Relaxed structures: amorphous SiO2/HfO2 with an oxide layer of 50% P and 50% Sn

Each slab has the added oxide between SiO2 below and HfO2 above. Learned potentials melted, quenched and relaxed it. DFT then relaxed only its middle, for up to 12 steps.

A slab (Hf24O114P4Si24Sn4), relaxed in r2SCAN:
170
Lattice="10.5 0 0 0 10.5 0 0 0 30" pbc="T T F"
O 0.84 8.941 5.287
O 9.098 7.178 5.53
O 5.346 7.885 5.606
O 3.725 9.862 5.551
O 6.382 10.398 5.741
O 8.989 4.465 5.792
O 1.665 0.791 5.854
O 8.192 1.866 5.947
O 2.261 3.598 6.019
O 4.191 5.452 5.983
O 6.791 5.821 6.007
Si 2.143 9.735 5.992
Si 9.937 8.491 6.066
Si 5.168 9.394 6.174
O 8.937 9.77 6.156
Si 8.383 5.905 6.277
Si 5.375 6.476 6.405
Si 7.77 0.373 6.455
Si 1.586 2.216 6.617
Si 9.028 3.075 6.644
O 0.037 2.566 6.822
Si 2.922 4.879 6.811
O 1.899 6.135 7.05
O 2.336 8.826 7.353
O 10.449 7.977 7.521
Si 1.474 7.513 7.829
O 5.347 9.317 7.803
O 8.534 5.994 7.902
O 2.355 1.893 8.003
O 5.153 6.781 8.002
O 7.542 0.557 8.051
O 8.458 3.424 8.142
O 3.437 4.273 8.241
Si 5.214 8.133 8.918
Si 8.52 4.809 9.012
O 9.821 1.308 9.134
Si 2.932 2.97 9.056
O 1.518 7.278 9.429
Si 8.266 0.886 9.473
O 1.436 3.179 9.791
O 3.942 8.505 9.827
O 7.231 4.983 9.946
O 9.812 4.77 10.011
O 6.44 7.975 9.954
Si 0.545 1.796 10.059
O 3.859 2.229 10.16
O 1.708 0.669 10.269
O 7.427 1.964 10.363
O 8.293 10.131 10.477
Si 1.046 7.683 10.933
O 10.367 8.773 10.939
Si 2.953 1.255 11.154
Si 3.749 8.874 11.396
O 10.387 1.946 11.524
Si 7.1 4.966 11.566
Si 10.09 5.065 11.607
Si 6.436 7.76 11.572
O 0.402 6.44 11.712
Si 9.024 9.317 11.666
O 3.677 10.453 11.706
O 2.351 8.166 11.788
Si 6.971 2.162 11.915
O 6.307 3.639 11.985
O 6.217 6.224 12.001
O 7.887 8.217 12.102
O 8.586 5.1 12.235
O 5.104 8.461 12.19
O 5.876 1.059 12.446
O 2.394 2.164 12.383
O 0.526 4.133 12.553
Si 0.835 2.556 12.707
O 8.118 2.184 13.027
O 9.446 10.038 13.029
O 0.438 1.902 14.109
Sn 9.155 1.06 14.244
Sn 5.623 0.981 14.37
O 4.849 2.905 14.495
O 4.536 9.954 15.019
O 7.325 0.385 15.118
O 8.784 2.628 15.631
O 2.457 8.928 15.764
O 9.661 10.387 15.915
O 2.885 2.988 16.046
P 4.529 3.013 15.987
O 7.763 4.915 16.083
P 3.903 9.236 16.238
O 7.6 8.074 16.313
O 5.132 1.683 16.51
P 8.801 3.819 16.502
Sn 8.814 6.607 16.519
O 10.095 4.73 16.597
O 4.648 7.974 16.619
Sn 0.803 9.585 16.602
O 1.548 1.02 16.71
O 4.934 4.213 16.773
O 10.477 7.72 16.803
Hf 7.858 9.98 16.942
P 2.173 2.252 17.249
O 3.869 10.088 17.533
O 8.661 3.397 18.003
O 1.189 3.062 18.119
O 7.422 0.982 18.247
O 3.314 2.127 18.276
O 9.081 9.391 18.436
O 6.42 6.141 18.523
O 9.048 6.245 18.522
O 1.267 9.337 18.515
O 6.277 9.445 18.47
O 3.842 6.122 18.564
Hf 5.253 0.848 18.666
Hf 5.155 7.729 18.687
O 1.048 6.129 18.832
O 5.867 2.722 18.943
Hf 10.306 4.513 18.892
Hf 5.137 4.561 18.887
Hf 10.345 7.875 19.067
Hf 7.722 2.462 19.964
O 3.63 8.1 20
O 3.765 0.705 20.139
Hf 2.561 6.193 20.106
Hf 7.834 9.819 20.105
Hf 2.39 2.555 20.201
O 3.579 4.261 20.188
Hf 7.681 6.176 20.182
Hf 2.403 9.742 20.179
O 8.867 4.329 20.278
O 8.9 0.967 20.404
O 1.061 4.172 20.532
O 6.295 7.777 20.524
O 8.888 7.914 20.469
O 6.337 0.781 20.561
O 1.227 0.93 20.576
O 6.317 4.58 20.585
O 1.167 7.912 20.643
O 2.256 2.619 22.242
O 7.505 2.63 22.234
O 2.258 6.125 22.241
O 7.508 6.116 22.233
O 2.254 9.621 22.241
O 7.503 9.617 22.233
O 4.979 2.623 22.428
O 10.231 2.623 22.428
O 4.981 6.121 22.426
O 10.234 6.124 22.433
O 4.977 9.623 22.429
O 10.228 9.623 22.428
Hf 0.848 0.872 22.724
Hf 6.094 0.873 22.717
Hf 0.851 4.372 22.724
Hf 6.102 4.372 22.719
Hf 0.85 7.873 22.726
Hf 6.097 7.872 22.716
Hf 3.516 2.62 23.824
Hf 8.763 2.622 23.818
Hf 3.518 6.12 23.822
Hf 8.763 6.12 23.82
Hf 3.513 9.62 23.825
Hf 8.761 9.62 23.817
O 2.222 0.871 24.196
O 4.664 0.872 24.249
O 7.471 0.873 24.182
O 9.911 0.872 24.246
O 2.227 4.374 24.194
O 4.669 4.371 24.247
O 7.474 4.374 24.195
O 9.916 4.37 24.248
O 2.224 7.874 24.197
O 4.667 7.871 24.245
O 7.472 7.869 24.186
O 9.913 7.873 24.249

A slab (Hf24O114P4Si24Sn4), relaxed in r2SCAN:
170
Lattice="10.5 0 0 0 10.5 0 0 0 30" pbc="T T F"
O 9.739 0.756 5.257
O 1.187 9.284 5.387
O 9.006 8.667 5.585
O 8.738 3.546 5.684
O 8.251 6.157 5.669
Si 10.173 9.781 5.843
O 2.245 6.961 6.044
O 3.973 8.956 5.986
O 6.047 0.08 6.102
Si 9.345 2.083 6.168
O 5.645 2.652 6.194
O 3.972 4.904 6.193
O 6.487 8.022 6.255
Si 2.411 8.58 6.259
Si 8.047 7.609 6.382
Si 8.325 4.835 6.606
O 3.032 2.526 6.712
Si 5.438 9.182 6.662
O 0.265 2.458 6.834
Si 4.377 3.445 6.825
Si 6.451 1.424 6.906
O 8.058 1.578 7.028
Si 2.793 5.747 6.972
O 1.712 4.614 7.444
Si 1.647 2.975 7.466
O 6.914 4.845 7.452
O 10.213 9.863 7.464
O 9.506 5.06 7.718
O 2.159 9.079 7.795
O 8.411 7.379 7.991
O 3.34 6.514 8.285
O 5.422 9.258 8.305
O 5.941 1.275 8.439
O 4.755 3.789 8.386
O 0.404 7.352 8.388
Si 0.667 8.96 8.408
Si 9.608 6.411 8.617
Si 6.05 4.673 8.833
O 1.731 2.239 8.895
O 5.725 6.159 9.332
Si 5.78 10.446 9.344
Si 4.161 6.416 9.655
O 6.949 3.829 9.863
O 0.436 9.416 9.941
O 7.231 10.238 10.036
O 9.401 6.089 10.181
Si 1.057 2.505 10.364
O 10.371 1.417 10.492
O 0.347 3.959 10.471
O 4.022 7.786 10.482
O 4.739 0.12 10.601
O 3.79 5.161 10.654
Si 10.493 10.432 11.117
Si 9.842 4.958 11.254
Si 7.154 3.505 11.428
Si 7.571 0.295 11.523
O 7.367 1.911 11.635
O 2.094 2.286 11.572
O 9.038 10.209 11.832
O 8.543 4.221 11.885
O 2.086 7.379 12.105
Si 3.672 7.665 12.061
O 5.844 4.134 12.178
Si 4.407 4.926 12.17
Si 4.891 10.358 12.214
O 1.03 10.365 12.335
O 0.116 5.624 12.514
O 6.47 10.16 12.539
O 4.544 6.464 12.734
O 4.073 9.062 12.747
O 4.337 1.051 13.141
O 3.332 4.181 13.068
Si 0.908 6.897 13.103
Sn 2.839 2.324 13.379
O 10.477 8.109 13.521
Hf 0.541 9.901 14.19
O 1.735 6.426 14.435
O 2.254 0.464 14.639
O 9.819 0.85 14.626
O 7.941 2.824 14.869
O 3.855 2.588 15.148
O 1.208 3.201 15.427
Sn 9.882 2.514 15.55
Sn 3.877 0.682 15.766
O 3.462 5.283 15.759
P 2.42 6.415 15.8
O 3.165 7.736 16.064
O 10.468 9.007 16.058
P 7.223 2.791 16.235
O 6.788 4.311 16.379
O 6.118 1.836 16.544
O 4.941 9.898 16.725
Sn 3.067 3.601 16.762
O 1.366 6.092 16.83
O 5.656 6.466 17.103
O 8.493 2.443 17.172
O 3.2 1.643 17.441
P 0.204 9.269 17.517
P 6.005 5.06 17.58
Hf 4.495 8.082 17.69
O 1.403 10.188 17.683
O 4.813 4.155 17.879
O 0.323 7.964 18.359
O 9.55 9.894 18.355
O 2.373 4.228 18.51
O 7.005 5.106 18.705
O 6.989 10.161 18.735
O 3.111 7.193 18.775
Hf 5.262 0.776 18.884
O 0.046 1.841 18.894
O 10.28 4.879 18.862
Hf 1.279 6.095 18.928
O 3.622 9.842 18.911
Hf 8.554 1.146 19.146
Hf 1.989 1.099 19.229
O 6.679 2.196 19.254
O 5.309 7.962 19.645
O 3.916 1.979 19.796
Hf 10.428 3.583 20.322
Hf 3.364 3.813 20.335
O 8.553 7.776 20.313
Hf 10.167 8.778 20.336
Hf 6.907 8.929 20.343
Hf 7.101 3.925 20.389
Hf 3.144 8.572 20.388
O 8.707 2.533 20.555
O 1.368 7.606 20.569
O 1.689 2.522 20.658
O 1.673 10.16 20.66
O 5.162 4.7 20.8
O 1.713 5.063 20.776
O 8.725 10.343 20.775
O 5.391 10.397 20.787
O 8.67 4.974 20.913
O 3.435 9.087 22.447
O 10.416 9.085 22.45
O 3.426 3.835 22.454
O 6.914 3.832 22.457
O 10.401 3.834 22.451
O 6.925 9.084 22.452
O 3.421 1.114 22.641
O 6.919 1.114 22.649
O 10.416 1.113 22.643
O 10.418 6.36 22.649
O 3.423 6.362 22.65
O 6.919 6.363 22.655
Hf 1.67 0.003 22.927
Hf 5.172 -0.001 22.931
Hf 5.171 5.249 22.943
Hf 8.665 5.248 22.94
Hf 1.668 5.254 22.934
Hf 8.667 10.499 22.933
Hf 3.418 2.585 24.035
Hf 6.915 2.586 24.042
Hf 10.413 2.586 24.035
Hf 3.426 7.84 24.035
Hf 6.924 7.839 24.042
Hf 10.422 7.838 24.036
O 1.66 3.884 24.401
O 5.165 3.882 24.42
O 8.659 3.883 24.418
O 1.677 9.137 24.399
O 5.176 9.136 24.41
O 8.672 9.135 24.413
O 1.666 1.445 24.453
O 5.163 1.439 24.458
O 8.668 1.439 24.46
O 1.672 6.698 24.459
O 5.171 6.694 24.467
O 8.674 6.692 24.464

A slab (Hf24O114P4Si24Sn4), relaxed in r2SCAN:
170
Lattice="10.5 0 0 0 10.5 0 0 0 30" pbc="T T F"
O 8.508 2.124 5.398
O 2.84 7.321 5.448
O 8 7.351 5.409
O 0.157 7.94 5.366
O 0.565 1.267 5.553
O 5.884 2.443 5.638
O 5.411 6.386 5.613
O 2.162 9.77 5.562
O 3.276 1.653 5.769
O 7.429 4.682 5.766
O 9.048 9.944 5.764
Si 1.643 8.293 5.945
Si 9.534 1 6.031
Si 9.2 8.319 6.015
Si 7.337 3.072 6.072
Si 6.974 6.236 6.085
Si 1.981 0.748 6.178
Si 3.934 6.487 6.308
O 3.195 5.057 6.533
Si 4.66 1.943 6.588
O 4.979 0.571 7.403
O 1.437 8.235 7.542
O 9.583 1.3 7.635
O 9.196 7.953 7.618
O 7.467 2.858 7.68
O 4.41 3.12 7.677
O 7.012 6.582 7.686
O 4.149 7.168 7.749
O 1.915 0.639 7.823
Si 3.121 4.091 7.821
O 1.792 3.168 7.953
O 7.395 0.229 8.25
Si 8.22 1.629 8.438
Si 8.152 7.243 8.646
Si 5.835 0.018 8.656
O 1.152 5.959 8.672
Si 1.863 1.843 8.915
Si 1.48 7.577 8.982
O 5.316 9.057 8.973
O 3.455 4.818 9.231
Si 4.313 7.848 9.168
O 8.934 5.945 9.385
O 2.816 8.166 9.689
O 7.683 8.225 9.848
O 0.621 1.469 9.911
Si 10.495 5.97 9.855
O 5.666 0.948 9.963
O 3.089 1.956 9.981
O 8.407 2.036 9.951
O 0.297 7.58 10.121
O 4.942 6.774 10.188
Si 4.119 5.419 10.555
O 0.457 4.917 11.002
O 5.22 4.427 11.211
Si 0.467 0.823 11.41
Si 7.28 8.459 11.441
Si 8.381 2.262 11.541
O 0.189 9.738 11.458
Si 5.803 0.676 11.555
Si 3.049 1.945 11.626
O 2.906 5.845 11.558
O 6.078 9.558 11.645
O 8.297 3.853 11.832
Si 1.737 4.83 12.038
Sn 6.855 5.112 12.006
O 6.96 7.005 12.022
O 9.755 1.651 12.128
O 2.513 3.417 12.105
O 1.881 0.982 12.164
O 4.456 1.354 12.174
O 7.075 1.507 12.158
O 8.469 9.042 12.348
Si 10.037 8.902 12.701
O 10.267 7.227 12.865
O 1.139 5.256 13.498
O 6.602 5.152 13.929
P 0.154 6.329 14.11
O 0.058 9.502 14.07
O 3.025 9.278 14.457
O 5.896 10.458 14.629
O 9.465 5.628 14.718
O 5.457 3.102 14.822
P 6.566 4.121 15.039
O 7.836 3.179 15.13
O 0.916 7.143 15.127
O 5.474 7.32 15.346
Sn 6.613 1.477 15.543
Hf 1.401 9.111 15.51
Hf 4.659 9.129 15.524
O 10.479 3.099 16.198
O 6.694 4.895 16.361
O 3.154 2.636 16.546
O 3.738 0.167 16.63
O 8.078 0.768 16.683
Hf 9.144 4.631 16.711
O 0.467 10.36 16.683
O 3.107 8.033 16.846
O 3.03 5.48 16.951
Sn 6.37 6.907 17.032
P 3.948 1.54 17.235
O 5.505 1.821 17.209
O 6.278 8.932 17.233
Sn 9.958 1.448 17.333
Hf 1.669 3.917 17.372
O 0.263 5.351 17.395
P 3.255 6.77 17.729
O 8.14 6.41 17.84
O 8.813 3.309 18.214
O 1.055 2.157 18.283
O 4.749 6.711 18.311
Hf 7.405 10.147 18.376
O 3.654 1.527 18.742
O 2.254 6.886 18.887
O 9.133 0.693 19.083
O 8.57 8.773 19.271
O 2.116 4.103 19.376
O 6.144 0.395 19.544
O 5.269 4.063 19.515
Hf 8.693 6.781 19.94
O 1.118 0.018 20.142
Hf 1.826 1.846 20.088
Hf 5.361 2.179 20.052
Hf 8.883 3.571 20.229
O 7.588 5.094 20.202
O 10.175 5.322 20.269
Hf 1.761 5.678 20.459
Hf 9.862 9.825 20.493
Hf 5.548 5.63 20.661
O 6.922 7.332 20.824
O 10.42 7.888 20.798
O 7.222 2.542 20.86
O 0.095 2.566 20.871
O 3.606 2.299 20.977
O 3.656 6.191 20.986
O 1.878 3.986 22.478
O 5.376 3.992 22.475
O 8.877 3.987 22.473
O 1.879 9.234 22.477
O 5.377 9.242 22.473
O 8.874 9.237 22.474
O 1.876 1.457 22.669
O 5.376 1.464 22.668
O 8.877 1.46 22.67
O 1.876 6.707 22.671
O 5.376 6.714 22.674
O 8.877 6.71 22.664
Hf 0.128 2.574 22.959
Hf 3.626 2.577 22.959
Hf 7.127 2.578 22.956
Hf 0.127 7.823 22.956
Hf 3.625 7.826 22.961
Hf 7.127 7.828 22.957
Hf 1.876 5.237 24.063
Hf 5.376 5.241 24.062
Hf 8.876 5.24 24.056
Hf 1.876 10.488 24.061
Hf 5.376 10.491 24.058
Hf 8.875 10.489 24.059
O 0.126 3.944 24.43
O 3.627 3.945 24.434
O 7.127 3.946 24.43
O 0.125 9.193 24.428
O 3.628 9.195 24.434
O 7.127 9.196 24.432
O 0.126 1.135 24.488
O 3.626 1.137 24.485
O 7.125 1.138 24.483
O 0.123 6.386 24.485
O 3.624 6.387 24.489
O 7.129 6.388 24.484

A slab (Hf24O114P4Si24Sn4), relaxed in r2SCAN:
170
Lattice="10.5 0 0 0 10.5 0 0 0 30" pbc="T T F"
O 2.934 7.616 5.094
O 2.021 5.082 5.247
O 2.283 10.496 5.462
O 10.009 3.853 5.613
O 4.697 5.555 5.652
Si 3.159 6.142 5.778
O 1.854 2.555 5.867
O 7.084 4.106 5.868
Si 1.091 3.98 6.046
Si 2.674 8.983 5.976
O 6.705 0.15 6.226
Si 2.622 1.268 6.446
O 4.266 1.364 6.433
O 9.384 10.019 6.422
Si 8.585 3.684 6.459
Si 6.032 5.204 6.542
O 4.204 9.258 6.553
Si 5.177 0.056 6.833
O 8.49 2.088 6.803
O 6.965 6.523 6.795
O 1.292 8.655 6.807
Si 8.154 0.487 6.954
O 9.471 7.399 7.026
Si 10.236 8.835 7.218
O 2.877 6.383 7.365
O 1.141 4.42 7.612
O 8.774 4.814 7.639
Si 8.352 6.4 7.658
O 2.164 1.002 8.005
O 5.543 4.683 8.016
Si 2.068 5.465 8.428
O 5.476 10.496 8.395
O 8.065 0.122 8.532
O 10.206 9.215 8.799
O 7.956 6.834 9.13
O 3.187 4.599 9.216
Si 4.784 4.764 9.419
O 1.254 6.309 9.53
Si 2.518 0.942 9.633
Si 9.019 9.975 9.642
O 3.385 10.091 9.882
Si 5.011 10.176 9.893
O 4.985 6.251 10.003
O 3.405 2.143 10.255
O 5.432 3.633 10.364
O 5.575 8.768 10.395
O 9.287 0.706 10.64
O 1.257 0.93 10.629
Si 8.309 7.266 10.627
O 8.463 8.865 10.661
O 5.569 0.887 10.817
Si 0.752 6.647 11.017
Si 5.544 7.312 11.045
Si 4.811 2.312 11.09
O 9.637 6.487 11.058
O 1.169 8.167 11.423
O 7.037 6.925 11.542
Si 0.017 0.917 11.637
O 1.235 5.673 12.244
O 10.241 2.423 12.291
O 4.554 7.322 12.344
O 4.839 2.574 12.67
O 0.123 10.196 12.73
O 7.829 3.156 12.935
Si 0.832 8.715 12.924
O 5.667 5.264 13.207
P 9.281 3.128 13.325
O 9.79 4.582 13.53
Si 0.382 5.863 13.64
P 4.815 6.448 13.614
O 10.43 7.47 13.593
O 2.167 8.91 13.798
Hf 5.941 3.429 14.104
O 3.437 6.082 14.147
O 9.458 2.233 14.571
O 5.574 7.332 14.592
O 1.954 2.797 14.961
O 1.081 5.635 15.069
O 6.257 1.707 15.236
Si 2.733 9.363 15.257
O 4.26 9.851 15.331
O 4.567 3.918 15.352
O 1.801 0.266 15.486
Sn 2.789 4.636 15.469
Sn 8.121 1.221 15.676
O 7.488 4.176 15.666
P 2.195 1.679 15.994
O 7.138 10.045 16.177
O 2.618 8.143 16.314
O 3.635 1.676 16.417
Hf 5.618 7.541 16.577
O 9.602 0.425 16.716
Hf 5.233 0.508 16.738
P 8.254 3.945 16.948
O 9.784 3.892 16.86
O 7.469 7.448 16.923
O 10.366 8.075 16.854
O 1.375 2.021 17.232
Hf 8.678 8.981 17.191
O 8.011 2.399 17.399
O 2.395 5.205 17.366
O 4.882 5.939 17.359
Sn 1.334 6.948 17.362
O 5.099 9.146 17.698
Hf 10.123 2.027 18.06
O 7.848 4.777 18.158
O 5.21 1.639 18.483
O 8.288 9.774 18.886
Hf 3.962 5.398 19.018
O 2.608 7.292 18.99
O 0.285 6.317 19.054
O 2.918 10.356 19.097
O 3.118 3.313 19.39
Sn 4.076 8.797 19.397
O 0.23 0.713 19.462
O 10.348 3.465 19.527
Si 4.569 2.494 19.694
O 5.035 6.999 19.738
Hf 9.039 5.337 19.752
O 8.086 7.028 19.88
O 5.355 3.948 20.055
O 5.634 9.549 20.418
Hf 9.226 10.152 20.518
Hf 1.742 10.477 20.611
Hf 1.418 3.742 20.736
O 0.385 8.88 20.653
Hf 1.273 7.058 20.767
O 2.669 5.416 20.9
Hf 6.545 7.678 20.938
O 4.612 1.643 21.121
O 8.727 1.422 21.159
O 2.967 8.625 21.189
O 1.944 1.898 21.31
O 7.926 4.66 21.356
O 10.497 5.427 21.365
O 7.786 9.259 21.549
Hf 6.084 0.212 22.134
Hf 6.108 4.027 22.117
O 5.168 5.904 22.2
O 7.585 7.051 22.576
O 6.775 2.225 22.691
O 5.544 8.612 22.74
O 2.017 10.421 22.738
O 1.652 3.777 22.863
O 1.871 7.036 22.878
O 10.028 10.396 22.862
Hf 3.228 1.784 23
Hf 8.867 5.464 23.118
O 9.914 7.255 23.116
Hf 8.834 1.642 23.152
O 4.277 3.603 23.153
Hf 3.171 5.397 23.178
Hf 3.459 8.821 23.187
O 4.455 0.245 23.425
O 9.523 3.56 23.357
O 7.527 0.058 23.521
Hf 8.53 8.764 23.523
O 6.958 4.977 23.898
Hf 6.085 6.841 23.977
O 4.089 6.988 24.238
Hf 0.835 10.494 24.451
Hf 0.659 3.609 24.558
Hf 0.774 7.147 24.577
O 2.047 1.826 24.663
O 10.043 1.644 24.845
O 2.128 8.873 24.817
O 2.04 5.252 24.886
O 10.064 5.435 24.898
O 7.36 7.968 24.928
O 10.101 8.905 25.002

A slab (Hf24O114P4Si24Sn4), relaxed in r2SCAN:
170
Lattice="10.5 0 0 0 10.5 0 0 0 30" pbc="T T F"
O 0.076 7.246 5.211
O 2.615 6.814 5.387
O 7.717 6.801 5.741
O 3.907 4.44 5.792
O 5.443 2.107 5.878
O 6.523 4.466 5.929
O 1.752 9.341 5.853
O 3.986 0.092 6.037
O 5.176 6.732 6.03
Si 1.427 7.761 5.963
Si 9.23 7.217 6.14
Si 3.738 6.014 6.22
O 6.92 10.473 6.223
O 9.103 8.836 6.326
Si 5.208 3.607 6.355
Si 6.545 5.991 6.497
Si 5.449 0.635 6.557
Si 2.524 10.424 6.785
O 1.488 1.186 7.011
Si 8.323 10.082 6.994
O 9.348 0.839 7.196
O 10.342 3.313 7.225
O 9.539 5.99 7.185
O 1.266 7.563 7.58
Si 0.108 1.765 7.705
O 3.376 6.123 7.805
O 5.057 3.62 7.971
Si 10.142 4.735 8.005
O 6.45 5.825 8.147
O 5.37 0.556 8.177
O 2.964 9.984 8.304
O 7.96 9.428 8.421
O 1.083 5.178 8.616
Si 2.001 6.512 8.576
Si 5.653 4.68 9.035
Si 4.172 0.146 9.182
O 0.266 1.629 9.319
O 9.243 4.46 9.333
O 7.863 1.263 9.809
O 2.303 7.351 9.927
Si 8.065 10.137 9.865
O 6.514 3.779 10.011
O 4.376 9.172 9.985
O 4.805 5.57 10.098
O 4.064 1.245 10.366
O 9.46 9.643 10.464
Si 3.336 8.228 10.81
O 6.822 9.657 10.775
Si 0.391 1.919 10.919
Si 9.763 4.531 10.881
O 0.521 3.515 11.065
Sn 7.456 2.581 11.171
O 10.252 5.997 11.248
O 1.765 1.298 11.505
Si 5.243 6.195 11.529
O 6.547 7.159 11.628
Si 3.302 1.614 11.75
O 3.998 7.161 11.841
O 9.749 1.327 11.938
O 8.601 3.99 11.856
O 2.873 9.309 11.978
O 0.571 8.274 12.148
Si 6.744 8.715 12.073
O 3.676 3.119 12.171
Sn 9.833 9.793 12.399
Si 0.137 6.813 12.583
O 6.194 2.483 12.695
O 5.401 5.073 12.676
O 5.467 9.269 12.922
Si 5.021 3.561 13.02
O 8.041 9.002 12.965
Si 3.945 9.647 13.118
O 3.765 0.803 13.178
O 1.373 6.086 13.41
O 9.384 6.761 13.621
O 10.157 9.699 14.34
O 4.537 3.484 14.595
O 3.589 9.001 14.587
O 1.437 1.783 14.838
O 0.206 4.272 14.897
Si 1.046 5.634 14.919
Sn 9.224 8.1 15.057
Hf 3.268 2.015 15.275
O 7.252 8.297 15.556
Sn 10.411 2.567 15.796
O 2.454 5.594 15.808
O 0.348 6.837 15.842
O 8.033 5.791 15.928
O 5.374 6.554 15.916
P 3.79 9.34 16.081
O 3.834 0.35 16.214
O 9.362 0.925 16.281
P 6.261 7.658 16.518
Hf 4.26 4.965 16.616
O 5.156 8.873 16.664
O 3.122 3.203 16.816
O 8.723 3.493 16.795
O 6.268 4.097 16.831
P 7.713 4.685 16.833
O 2.645 8.733 16.83
O 9.717 8.916 16.853
P 9.517 10.342 17.388
Hf 1.671 7.05 17.461
O 0.63 2.988 17.567
O 6.775 7.346 17.89
O 3.482 6.314 18.051
O 0.27 0.189 18.224
O 8.23 10.368 18.224
O 5.361 1.415 18.415
O 7.867 5.002 18.406
O 0.612 5.36 18.509
O 4.354 4.203 18.664
Hf 2.206 3.539 18.791
Hf 9.622 3.689 18.879
Hf 6.117 3.103 19.064
O 1.346 7.801 19.218
O 8.08 2.425 19.329
O 2.762 1.823 19.458
O 0.468 2.667 19.95
Hf 7.396 6.483 19.941
Hf 4.285 5.875 20.015
Hf 7.687 0.561 20.066
Hf 0.914 0.689 20.079
Hf 4.416 0.729 20.088
O 9.079 7.482 20.055
Hf 0.26 6.507 20.212
O 5.626 7.288 20.186
O 6.031 4.812 20.451
O 2.456 4.887 20.458
O 9.405 4.881 20.522
O 6.013 10.007 20.513
O 2.563 10.124 20.578
O 9.511 10.41 20.604
O 5.77 2.144 20.721
O 0.705 0.789 22.205
O 4.196 0.789 22.204
O 7.702 0.784 22.202
O 0.708 6.036 22.186
O 4.191 6.037 22.187
O 7.701 6.031 22.183
O 0.703 3.507 22.397
O 4.203 3.508 22.398
O 7.703 3.502 22.388
O 0.706 8.761 22.387
O 4.201 8.761 22.387
O 7.703 8.757 22.381
Hf 2.453 4.624 22.676
Hf 5.954 4.619 22.671
Hf 9.453 4.618 22.671
Hf 2.453 9.88 22.685
Hf 5.953 9.875 22.68
Hf 9.455 9.874 22.68
Hf 0.703 2.037 23.792
Hf 4.203 2.038 23.791
Hf 7.703 2.035 23.788
Hf 0.705 7.284 23.772
Hf 4.201 7.286 23.773
Hf 7.703 7.283 23.767
O 5.951 5.99 24.138
O 9.454 5.987 24.139
O 2.452 0.742 24.167
O 5.953 0.739 24.157
O 9.453 0.737 24.16
O 2.453 3.187 24.21
O 5.956 3.184 24.21
O 9.45 3.182 24.209
O 2.452 5.992 24.151
O 2.453 8.434 24.204
O 5.955 8.43 24.199
O 9.452 8.428 24.197
